Relaxed structures from a DFT study of interstitial H in amorphous In-Ga oxide (In:Ga = 1:5)

They can include metastable forms and reference structures, such as a clean host or a free molecule. Learned potentials proposed many of the starting structures, and made any amorphous part.

A periodic cell (Ga60HIn12O108, charge -1), relaxed in HSE06:
181
Lattice="12.9607 0 0 0 12.9607 0 0 0 12.9607" pbc="T T T"
O 3.785 0.914 0.065
O 3.267 4.835 0.144
O 0.041 2.29 0.164
Ga 3.728 2.934 0.187
O 5.033 11.73 0.335
Ga 12.009 3.884 0.354
Ga 5.663 0.784 0.481
O 10.647 9.891 0.456
Ga 4.459 6.126 0.76
O 0.606 4.947 0.94
O 10.848 6.812 0.868
O 8.016 10.816 0.939
Ga 3.178 12.33 0.948
O 7.753 7.173 0.992
Ga 8.676 12.643 0.997
O 5.351 2.608 1.073
O 3.47 7.653 1.087
Ga 11.626 11.857 1.096
Ga 9.428 2.936 1.167
O 7.959 4.039 1.185
In 12.142 8.627 1.249
O 5.65 9.221 1.201
O 1.074 7.977 1.358
Ga 6.312 10.975 1.554
O 2.536 2.674 1.663
Ga 0.5 1.498 1.782
O 2.796 10.644 1.828
O 6.851 12.953 1.816
O 1.626 0.016 1.867
O 8.88 1.391 1.869
O 10.789 4.06 1.897
O 12.737 10.621 1.897
O 5.608 5.409 1.979
Ga 6.333 3.759 2.096
O 11.964 0.495 2.173
Ga 1.592 4.181 2.239
Ga 4.172 9.405 2.247
O 10.047 11.841 2.205
In 9.463 9.832 2.286
Ga 10.426 5.867 2.361
O 4.256 0.253 2.557
Ga 1.238 11.331 2.694
Ga 7.446 7.243 2.801
Ga 2.074 7.327 2.776
O 0.378 2.99 2.981
O 2.6 5.489 3.03
Ga 3.391 1.772 3.062
O 11.012 8.53 3.057
O 5.41 10.708 3.167
Ga 7.534 1.059 3.281
O 7.891 9.046 3.288
O 8.906 6.169 3.424
O 3.373 8.445 3.549
O 6.885 2.799 3.577
O 11.717 5.795 3.651
In 10.849 0.139 3.858
O 4.261 3.212 3.898
Ga 4.852 12.244 4.016
O 6.131 7.248 4.068
O 0.832 7.468 4.139
In 11.842 3.7 4.23
O 8.951 0.73 4.369
Ga 11.851 7.534 4.437
O 2.398 1.239 4.484
Ga 3.701 4.971 4.477
O 0.842 11.455 4.459
O 6.302 0.287 4.659
O 9.891 3.864 4.912
Ga 7.094 9.439 4.94
O 10.892 11.425 5.13
O 11.464 1.644 5.245
Ga 5.9 3.023 5.167
Ga 9.477 5.614 5.173
Ga 4.022 8.285 5.274
O 3.821 11.79 5.406
O 5.435 4.864 5.452
O 3.542 6.521 5.545
Ga 12.504 10.634 5.553
O 7.878 10.974 5.603
Ga 6.639 6.598 5.688
O 5.388 9.431 5.7
Ga 2.961 2.328 5.833
O 10.691 6.831 5.849
O 12.488 8.824 5.774
In 9.305 2.026 5.949
O 2.635 4.137 5.888
Ga 1.254 7.933 5.897
O 7.857 8.056 5.94
O 12.824 3.827 6.058
In 1.975 12.441 6.069
Ga 7.081 12.559 6.219
O 7.999 5.495 6.303
O 2.647 8.995 6.311
O 4.753 2.141 6.371
O 7.369 2.746 6.405
Ga 9.604 11.462 6.517
O 8.696 0.107 6.931
Ga 12.128 2.368 6.942
O 0.578 6.514 6.865
O 2.108 1.3 7.043
Ga 1.237 4.782 7.029
O 0.404 11.28 7.027
Ga 4.441 5.544 7.063
In 4.424 10.7 7.142
O 5.599 6.993 7.195
O 9.754 9.716 7.277
Ga 7.469 4.204 7.516
Ga 8.608 8.356 7.544
O 10.405 2.606 7.618
O 5.903 12.206 7.622
In 11.622 7.045 7.719
O 2.782 11.59 7.986
O 10.902 11.749 7.969
O 12.823 1.148 8.101
Ga 4.97 2.58 8.149
O 5.678 4.319 8.065
O 2.904 5.491 8.111
O 0.704 3.643 8.439
O 9.543 7.092 8.524
Ga 1.338 10.621 8.492
Ga 1.582 1.915 8.713
H 2.924 6.281 8.668
O 12.075 8.838 8.746
O 7.376 9.055 8.743
O 3.304 2.852 8.801
Ga 5.837 7.934 8.807
O 4.707 9.486 8.794
Ga 10.8 10.108 8.758
O 8.678 4.312 8.916
Ga 12.073 12.721 8.941
O 6.069 1.677 9.318
O 1.759 8.998 9.299
Ga 9.939 2.888 9.367
O 12.421 6.161 9.448
Ga 6.068 12.767 9.386
Ga 8.579 6.025 9.681
O 6.808 6.502 9.75
O 4.346 7.16 9.755
O 0.225 11.436 9.811
Ga 3.454 8.741 9.932
Ga 12.824 4.425 10.003
O 7.68 12.002 10
O 10.846 0.406 10.153
O 11.548 3.082 10.2
O 1.633 1.003 10.281
O 8.661 1.878 10.257
Ga 3.367 4.046 10.252
Ga 7.757 10.091 10.262
O 9.815 10.398 10.293
In 0.193 8.029 10.4
Ga 5.281 5.558 10.533
O 4.585 12.44 10.476
Ga 9.072 0.082 10.704
Ga 6.953 2.4 10.884
O 1.573 4.36 10.855
Ga 3.184 0.7 11.169
O 6.121 9.967 11.231
O 6.669 4.147 11.287
O 3.779 2.585 11.358
O 9.189 5.818 11.42
O 11.318 7.999 11.464
O 8.361 8.744 11.516
Ga 4.586 10.949 11.629
Ga 0.777 11.366 11.633
O 1.664 7.094 11.673
O 3.501 9.395 11.681
In 11.614 1.338 11.82
Ga 10.07 9.317 11.774
O 12.159 5.093 11.874
Ga 10.84 6.334 12.035
O 6.802 1.025 12.057
O 0.679 9.559 12.078
O 2.488 11.951 12.078
O 5.654 6.493 12.277
Ga 1.542 5.397 12.36
O 9.641 12.883 12.443
O 12.436 12.384 12.489
O 10.45 2.876 12.645
In 6.626 8.416 12.583
In 7.546 5.439 12.708
Ga 2.151 8.518 12.806
